Relaxed structures from a DFT study of SiF4 adsorbed on bare CoSi2(111), ending in a Si-Co-Si trilayer

They can include metastable forms and reference structures, such as a clean host or a free molecule. Learned potentials proposed many of the starting structures, and made any amorphous part.

A slab (Co27F4Si55), relaxed in r2SCAN+rVV10 with the first 27 atoms held:
86
Lattice="11.2586 0 0 -5.6293 9.7502 0 0 0 25" pbc="T T F"
Si 0 0 5
Si 3.753 0 5
Si 7.506 0 5
Si -1.876 3.25 5
Si 1.876 3.25 5
Si 5.629 3.25 5
Si -3.753 6.5 5
Si 0 6.5 5
Si 3.753 6.5 5
Co 0 2.167 5.766
Co 3.753 2.167 5.766
Co 7.506 2.167 5.766
Co -1.876 5.417 5.766
Co 1.876 5.417 5.766
Co 5.629 5.417 5.766
Co -3.753 8.667 5.766
Co 0 8.667 5.766
Co 3.753 8.667 5.766
Si 1.876 1.083 6.532
Si 5.629 1.083 6.532
Si 9.382 1.083 6.532
Si 0 4.333 6.532
Si 3.753 4.333 6.532
Si 7.506 4.333 6.532
Si -1.876 7.583 6.532
Si 1.876 7.583 6.532
Si 5.629 7.583 6.532
Si 0.006 2.162 8.042
Si 3.759 2.163 8.041
Si 7.511 2.162 8.041
Si -1.871 5.413 8.042
Si 1.884 5.414 8.042
Si 5.635 5.414 8.041
Si -3.748 8.664 8.041
Si 0.007 8.664 8.041
Si 3.758 8.664 8.04
Co 1.882 1.079 8.844
Co 5.635 1.08 8.845
Co 9.387 1.079 8.844
Co 0.007 4.33 8.843
Co 3.759 4.331 8.845
Co 7.51 4.33 8.843
Co -1.871 7.581 8.844
Co 1.883 7.582 8.844
Co 5.633 7.581 8.844
Si -1.871 3.247 9.631
Si 1.883 3.247 9.634
Si 5.634 3.247 9.637
Si -3.749 6.498 9.631
Si 0.006 6.498 9.632
Si 3.758 6.497 9.638
Si -5.624 9.748 9.637
Si -1.871 9.748 9.637
Si 1.881 9.748 9.638
Si 1.888 1.076 11.139
Si 5.641 1.077 11.14
Si 9.393 1.077 11.139
Si 0.014 4.327 11.139
Si 3.765 4.328 11.14
Si 7.515 4.326 11.138
Si -1.865 7.579 11.139
Si 1.889 7.579 11.139
Si 5.638 7.579 11.139
Co -1.866 3.245 11.925
Co 1.887 3.244 11.928
Co 5.639 3.244 11.934
Co -3.746 6.496 11.924
Co 0.012 6.495 11.925
Co 3.763 6.495 11.934
Co -5.62 9.745 11.933
Co -1.867 9.744 11.933
Co 1.886 9.746 11.934
Si 0.007 2.164 12.585
Si 3.759 2.163 12.589
Si 7.513 2.164 12.59
Si -1.871 5.416 12.566
Si 1.882 5.412 12.589
Si 5.637 5.413 12.59
Si -3.746 8.662 12.589
Si 0.007 8.662 12.591
Si 3.76 8.664 12.592
F -0.132 4.035 15.605
F 8.588 3.804 15.809
F -1.582 6.11 15.938
Si -1.417 4.598 16.291
F -1.278 4.446 17.837

A slab (Co27F4Si55), relaxed in r2SCAN+rVV10 with the first 27 atoms held:
86
Lattice="11.2586 0 0 -5.6293 9.7502 0 0 0 25" pbc="T T F"
Si 0 0 5
Si 3.753 0 5
Si 7.506 0 5
Si -1.876 3.25 5
Si 1.876 3.25 5
Si 5.629 3.25 5
Si -3.753 6.5 5
Si 0 6.5 5
Si 3.753 6.5 5
Co 0 2.167 5.766
Co 3.753 2.167 5.766
Co 7.506 2.167 5.766
Co -1.876 5.417 5.766
Co 1.876 5.417 5.766
Co 5.629 5.417 5.766
Co -3.753 8.667 5.766
Co 0 8.667 5.766
Co 3.753 8.667 5.766
Si 1.876 1.083 6.532
Si 5.629 1.083 6.532
Si 9.382 1.083 6.532
Si 0 4.333 6.532
Si 3.753 4.333 6.532
Si 7.506 4.333 6.532
Si -1.876 7.583 6.532
Si 1.876 7.583 6.532
Si 5.629 7.583 6.532
Si 0.021 2.179 8.048
Si 3.765 2.17 8.034
Si 7.506 2.153 8.038
Si -1.855 5.426 8.043
Si 1.889 5.419 8.033
Si 5.62 5.419 8.037
Si 3.729 8.649 8.043
Si -3.729 8.673 8.048
Si 0.011 8.672 8.034
Co 1.896 1.089 8.843
Co 5.637 1.083 8.836
Co 9.39 1.071 8.829
Co 3.76 4.333 8.836
Co 7.51 4.332 8.829
Co 5.626 7.59 8.828
Co 0.016 4.354 8.884
Co -1.846 7.579 8.884
Co 1.855 7.566 8.856
Si 9.382 3.245 9.517
Si 7.505 6.497 9.516
Si 0.016 0.005 9.605
Si 3.77 0.007 9.638
Si 5.634 3.248 9.616
Si 1.895 3.253 9.637
Si 3.75 6.5 9.625
Si 1.879 9.74 9.626
Si 0.009 6.499 9.725
Si 9.404 1.049 11.118
Si 1.912 1.095 11.133
Si 5.652 1.104 11.118
Si 3.79 4.329 11.118
Si 7.528 4.337 11.137
Si 1.88 7.577 11.148
Si 5.619 7.605 11.116
Si 0.048 4.375 11.199
Si -1.809 7.592 11.2
Co -1.839 3.236 11.765
Co -3.739 6.529 11.764
Co 0.02 0.003 11.903
Co 3.789 0.018 11.937
Co 1.916 3.262 11.936
Co 5.666 3.264 11.919
Co 3.765 6.512 11.919
Co 1.898 9.745 11.92
Co 0.029 6.51 12.186
Si 0.033 2.164 12.52
Si 7.534 2.157 12.518
Si 5.639 5.438 12.518
Si -3.734 8.689 12.522
Si 3.784 2.182 12.606
Si -1.906 5.394 12.602
Si 1.951 5.401 12.581
Si 0.028 8.733 12.582
Si 3.775 8.675 12.587
F -2.33 5.152 14.137
Si 0.175 6.595 14.469
F 1.465 7.34 15.041
F 0.232 5.17 15.175
F -1.03 7.356 15.175

A slab (Co27F4Si55), relaxed in r2SCAN+rVV10 with the first 27 atoms held:
86
Lattice="11.2586 0 0 -5.6293 9.7502 0 0 0 25" pbc="T T F"
Si 0 0 5
Si 3.753 0 5
Si 7.506 0 5
Si -1.876 3.25 5
Si 1.876 3.25 5
Si 5.629 3.25 5
Si -3.753 6.5 5
Si 0 6.5 5
Si 3.753 6.5 5
Co 0 2.167 5.766
Co 3.753 2.167 5.766
Co 7.506 2.167 5.766
Co -1.876 5.417 5.766
Co 1.876 5.417 5.766
Co 5.629 5.417 5.766
Co -3.753 8.667 5.766
Co 0 8.667 5.766
Co 3.753 8.667 5.766
Si 1.876 1.083 6.532
Si 5.629 1.083 6.532
Si 9.382 1.083 6.532
Si 0 4.333 6.532
Si 3.753 4.333 6.532
Si 7.506 4.333 6.532
Si -1.876 7.583 6.532
Si 1.876 7.583 6.532
Si 5.629 7.583 6.532
Si -0.024 2.149 8.043
Si 3.777 2.172 8.048
Si 7.516 2.172 8.033
Si -1.877 5.403 8.038
Si 1.897 5.429 8.049
Si 5.641 5.42 8.034
Si -3.763 8.669 8.037
Si 0.021 8.676 8.043
Si 3.765 8.668 8.033
Co 1.873 1.09 8.828
Co 0.007 4.321 8.829
Co 3.772 4.339 8.843
Co 7.513 4.333 8.836
Co -1.873 7.582 8.829
Co 5.636 7.583 8.836
Co 5.66 1.079 8.883
Co 9.36 1.066 8.856
Co 1.892 7.604 8.883
Si 0 6.495 9.517
Si -1.877 9.748 9.518
Si 11.256 0 9.625
Si 9.384 3.24 9.625
Si 1.893 3.255 9.605
Si 5.646 3.256 9.638
Si -3.748 6.498 9.616
Si 3.771 6.503 9.637
Si 1.884 9.749 9.725
Si 1.865 1.104 11.117
Si 9.384 1.076 11.148
Si 0.021 4.298 11.118
Si 3.787 4.344 11.133
Si 7.528 4.354 11.118
Si -1.855 7.587 11.137
Si 5.666 7.579 11.119
Si 5.695 1.09 11.199
Si 1.924 7.624 11.198
Co 3.765 0.028 11.766
Co 0.037 6.485 11.763
Co 0.011 0.011 11.919
Co -1.856 3.244 11.919
Co 1.895 3.252 11.903
Co 5.664 3.267 11.936
Co -3.717 6.513 11.919
Co 3.791 6.511 11.935
Co 7.533 0.009 12.186
Si 3.77 2.188 12.523
Si -1.849 5.406 12.518
Si 1.907 5.413 12.52
Si -3.745 8.688 12.52
Si 0.021 2.173 12.586
Si 7.532 2.232 12.581
Si 5.66 5.43 12.606
Si -0.031 8.643 12.604
Si 3.826 8.65 12.581
F -0.45 8.395 14.139
Si 7.679 0.095 14.47
F 8.968 0.844 15.041
F 6.472 0.854 15.176
F 2.111 8.421 15.177

A slab (Co27F4Si55), relaxed in rev-vdW-DF2 with the first 27 atoms held:
86
Lattice="11.3464 0 0 -5.6732 9.8263 0 0 0 25.195" pbc="T T F"
Si 0 0 5.039
Si 3.782 0 5.039
Si 7.564 0 5.039
Si -1.891 3.275 5.039
Si 1.891 3.275 5.039
Si 5.673 3.275 5.039
Si -3.782 6.551 5.039
Si 0 6.551 5.039
Si 3.782 6.551 5.039
Co 0 2.184 5.811
Co 3.782 2.184 5.811
Co 7.565 2.184 5.811
Co -1.891 5.459 5.811
Co 1.891 5.459 5.811
Co 5.673 5.459 5.811
Co -3.782 8.735 5.811
Co 0 8.735 5.811
Co 3.782 8.735 5.811
Si 1.891 1.091 6.583
Si 5.673 1.091 6.583
Si 9.455 1.091 6.583
Si 0 4.367 6.583
Si 3.782 4.367 6.583
Si 7.564 4.367 6.583
Si -1.891 7.642 6.583
Si 1.891 7.642 6.583
Si 5.673 7.642 6.583
Si 0.004 2.18 8.103
Si 3.785 2.181 8.103
Si 7.568 2.181 8.103
Si -1.888 5.456 8.103
Si 1.895 5.456 8.103
Si 5.677 5.457 8.103
Si -3.779 8.732 8.103
Si 0.004 8.732 8.103
Si 3.787 8.732 8.103
Co 1.894 1.089 8.917
Co 5.677 1.09 8.916
Co 9.46 1.089 8.917
Co 0.004 4.364 8.916
Co 3.786 4.364 8.916
Co 7.568 4.364 8.916
Co -1.888 7.641 8.915
Co 1.896 7.641 8.916
Co 5.677 7.641 8.917
Si -1.887 3.273 9.725
Si 1.895 3.273 9.725
Si 5.677 3.273 9.726
Si -3.779 6.548 9.725
Si 0.004 6.548 9.722
Si 3.786 6.548 9.725
Si -5.669 9.824 9.728
Si -1.887 9.824 9.725
Si 1.895 9.824 9.725
Si 1.898 1.086 11.233
Si 5.681 1.088 11.232
Si 9.465 1.086 11.233
Si 0.008 4.361 11.232
Si 3.791 4.361 11.232
Si 7.572 4.361 11.232
Si -1.884 7.638 11.232
Si 1.9 7.638 11.232
Si 5.681 7.639 11.233
Co -1.884 3.27 12.037
Co 1.898 3.27 12.037
Co 5.68 3.271 12.04
Co -3.776 6.547 12.037
Co 0.007 6.546 12.033
Co 3.79 6.547 12.037
Co -5.666 9.822 12.042
Co -1.885 9.822 12.037
Co 1.898 9.822 12.037
Si 0.004 2.183 12.731
Si 3.786 2.181 12.729
Si 7.568 2.181 12.729
Si -1.887 5.456 12.72
Si 1.895 5.456 12.72
Si 5.677 5.457 12.729
Si -3.777 8.731 12.731
Si 0.004 8.732 12.72
Si 3.785 8.731 12.731
F 0.005 5.06 15.868
F -1.282 7.293 15.869
F 1.296 7.291 15.87
Si 0.006 6.548 16.384
F 0.006 6.547 17.957

A slab (Co27F4Si55), relaxed in vdW-DF2 with the first 27 atoms held:
86
Lattice="11.6053 0 0 -5.8027 10.0505 0 0 0 25.77" pbc="T T F"
Si 0 0 5.154
Si 3.869 0 5.154
Si 7.737 0 5.154
Si -1.934 3.35 5.154
Si 1.934 3.35 5.154
Si 5.802 3.35 5.154
Si -3.869 6.7 5.154
Si 0 6.7 5.154
Si 3.869 6.7 5.154
Co 0 2.234 5.944
Co 3.869 2.234 5.944
Co 7.737 2.234 5.944
Co -1.934 5.584 5.944
Co 1.934 5.584 5.944
Co 5.802 5.584 5.944
Co -3.869 8.934 5.944
Co 0 8.934 5.944
Co 3.869 8.934 5.944
Si 1.934 1.116 6.733
Si 5.802 1.116 6.733
Si 9.671 1.116 6.733
Si 0 4.466 6.733
Si 3.869 4.466 6.733
Si 7.737 4.466 6.733
Si -1.934 7.817 6.733
Si 1.934 7.817 6.733
Si 5.802 7.817 6.733
Si 0.005 2.229 8.281
Si 3.873 2.23 8.281
Si 7.743 2.23 8.281
Si -1.929 5.58 8.282
Si 1.94 5.58 8.282
Si 5.808 5.581 8.281
Si -3.864 8.931 8.281
Si 0.005 8.931 8.282
Si 3.874 8.931 8.281
Co 1.939 1.113 9.125
Co 5.808 1.114 9.125
Co 9.677 1.113 9.126
Co 0.005 4.463 9.124
Co 3.874 4.463 9.125
Co 7.741 4.463 9.125
Co -1.93 7.814 9.124
Co 1.94 7.814 9.124
Co 5.808 7.815 9.125
Si -1.929 3.346 9.967
Si 1.939 3.346 9.967
Si 5.807 3.347 9.969
Si -3.864 6.697 9.967
Si 0.005 6.697 9.963
Si 3.874 6.697 9.967
Si -5.798 10.047 9.971
Si -1.93 10.048 9.967
Si 1.939 10.048 9.967
Si 1.944 1.109 11.501
Si 5.814 1.111 11.501
Si 9.684 1.109 11.501
Si 0.011 4.459 11.5
Si 3.881 4.46 11.501
Si 7.748 4.46 11.501
Si -1.924 7.811 11.5
Si 1.946 7.811 11.5
Si 5.814 7.812 11.501
Co -1.925 3.343 12.323
Co 1.944 3.343 12.323
Co 5.812 3.344 12.325
Co -3.859 6.695 12.323
Co 0.01 6.694 12.318
Co 3.879 6.695 12.323
Co -5.793 10.045 12.329
Co -1.925 10.045 12.323
Co 1.945 10.045 12.323
Si -1.93 5.58 13.046
Si 1.94 5.58 13.045
Si 0.005 8.931 13.046
Si 0.005 2.232 13.058
Si 3.874 2.23 13.055
Si 7.742 2.23 13.055
Si 5.808 5.58 13.054
Si -3.862 8.93 13.058
Si 3.872 8.93 13.058
F 0.035 5.183 16.242
F 1.317 7.438 16.244
F -1.278 7.42 16.25
Si 0.026 6.679 16.767
F 0.03 6.675 18.351

A slab (Co27F4Si55), relaxed in rev-vdW-DF2 with the first 27 atoms held:
86
Lattice="11.3464 0 0 -5.6732 9.8263 0 0 0 25.195" pbc="T T F"
Si 0 0 5.039
Si 3.782 0 5.039
Si 7.564 0 5.039
Si -1.891 3.275 5.039
Si 1.891 3.275 5.039
Si 5.673 3.275 5.039
Si -3.782 6.551 5.039
Si 0 6.551 5.039
Si 3.782 6.551 5.039
Co 0 2.184 5.811
Co 3.782 2.184 5.811
Co 7.565 2.184 5.811
Co -1.891 5.459 5.811
Co 1.891 5.459 5.811
Co 5.673 5.459 5.811
Co -3.782 8.735 5.811
Co 0 8.735 5.811
Co 3.782 8.735 5.811
Si 1.891 1.091 6.583
Si 5.673 1.091 6.583
Si 9.455 1.091 6.583
Si 0 4.367 6.583
Si 3.782 4.367 6.583
Si 7.564 4.367 6.583
Si -1.891 7.642 6.583
Si 1.891 7.642 6.583
Si 5.673 7.642 6.583
Si 0.02 2.196 8.112
Si 3.793 2.186 8.097
Si 7.565 2.167 8.1
Si -1.869 5.469 8.108
Si 1.905 5.46 8.093
Si 5.661 5.463 8.1
Si -3.758 8.74 8.111
Si 0.011 8.741 8.094
Si 3.752 8.713 8.105
Co 1.909 1.097 8.916
Co 5.681 1.091 8.908
Co 9.463 1.074 8.898
Co 3.789 4.367 8.908
Co 7.567 4.365 8.896
Co 1.863 7.622 8.934
Co 5.665 7.653 8.897
Co 0.019 4.391 8.956
Co -1.857 7.64 8.957
Si 9.456 3.269 9.598
Si 7.563 6.55 9.597
Si 0.017 0.005 9.696
Si 3.799 0.007 9.726
Si 1.91 3.277 9.725
Si 5.678 3.273 9.702
Si 3.778 6.551 9.711
Si 1.893 9.815 9.712
Si 0.005 6.547 9.819
Si 1.923 1.101 11.226
Si 5.696 1.115 11.208
Si 9.475 1.055 11.207
Si 3.821 4.361 11.209
Si 7.584 4.369 11.224
Si 5.661 7.662 11.206
Si 0.047 4.409 11.292
Si -1.822 7.65 11.293
Si 1.884 7.63 11.251
Co -1.853 3.261 11.86
Co -3.767 6.578 11.86
Co 0.018 0.001 12.013
Co 3.817 0.019 12.04
Co 1.93 3.285 12.039
Co 5.709 3.288 12.024
Co 3.791 6.56 12.021
Co 1.91 9.818 12.023
Co 0.018 6.554 12.324
Si 0.027 2.181 12.659
Si 3.813 2.199 12.744
Si 7.593 2.175 12.658
Si -1.938 5.426 12.738
Si 1.967 5.436 12.714
Si 5.684 5.479 12.656
Si 3.803 8.741 12.722
Si -3.765 8.752 12.659
Si 0.023 8.805 12.716
F -2.374 5.169 14.286
Si 0.18 6.647 14.617
F 1.488 7.407 15.18
F 0.251 5.211 15.335
F -1.031 7.419 15.34

A slab (Co27F4Si55), relaxed in vdW-DF2 with the first 27 atoms held:
86
Lattice="11.6053 0 0 -5.8027 10.0505 0 0 0 25.77" pbc="T T F"
Si 0 0 5.154
Si 3.869 0 5.154
Si 7.737 0 5.154
Si -1.934 3.35 5.154
Si 1.934 3.35 5.154
Si 5.802 3.35 5.154
Si -3.869 6.7 5.154
Si 0 6.7 5.154
Si 3.869 6.7 5.154
Co 0 2.234 5.944
Co 3.869 2.234 5.944
Co 7.737 2.234 5.944
Co -1.934 5.584 5.944
Co 1.934 5.584 5.944
Co 5.802 5.584 5.944
Co -3.869 8.934 5.944
Co 0 8.934 5.944
Co 3.869 8.934 5.944
Si 1.934 1.116 6.733
Si 5.802 1.116 6.733
Si 9.671 1.116 6.733
Si 0 4.466 6.733
Si 3.869 4.466 6.733
Si 7.737 4.466 6.733
Si -1.934 7.817 6.733
Si 1.934 7.817 6.733
Si 5.802 7.817 6.733
Si 0.031 2.25 8.294
Si 3.89 2.241 8.276
Si 7.748 2.208 8.278
Si -1.907 5.596 8.292
Si 1.958 5.585 8.272
Si 5.789 5.601 8.277
Si -3.834 8.945 8.294
Si 0.017 8.946 8.272
Si 3.828 8.906 8.281
Co 1.963 1.127 9.127
Co 5.819 1.117 9.114
Co 9.693 1.088 9.098
Co 3.883 4.472 9.115
Co 7.734 4.463 9.087
Co 1.9 7.791 9.149
Co 5.792 7.843 9.096
Co 0.023 4.491 9.191
Co -1.897 7.816 9.193
Si 9.656 3.333 9.775
Si 7.716 6.691 9.775
Si 0.028 0.01 9.939
Si 5.814 3.349 9.933
Si 3.875 6.71 9.948
Si 1.95 10.041 9.949
Si 3.896 0.019 9.969
Si 1.97 3.354 9.967
Si 0.012 6.7 10.088
Si 1.998 1.142 11.498
Si 9.716 1.088 11.473
Si 5.856 1.161 11.47
Si 3.945 4.472 11.471
Si 7.779 4.479 11.485
Si 1.94 7.808 11.528
Si 5.813 7.85 11.469
Si 0.1 4.546 11.599
Si -1.804 7.848 11.602
Co -1.851 3.357 12.073
Co -3.81 6.754 12.074
Co 0.046 0.014 12.305
Co 3.941 0.042 12.333
Co 7.784 0.001 12.307
Co 2.014 3.378 12.331
Co 5.876 3.381 12.303
Co 3.904 6.725 12.305
Co 0.051 6.72 12.7
Si 0.064 2.241 12.969
Si 7.802 2.241 12.961
Si -1.962 5.559 13.013
Si 5.848 5.625 12.961
Si -3.822 8.976 12.972
Si 3.923 8.96 13.044
Si 3.934 2.268 13.076
Si 2.049 5.572 13.051
Si 0.051 9.031 13.053
F -2.435 5.28 14.566
Si 0.174 6.792 15.034
F 1.488 7.554 15.62
F 0.229 5.338 15.75
F -1.061 7.563 15.75
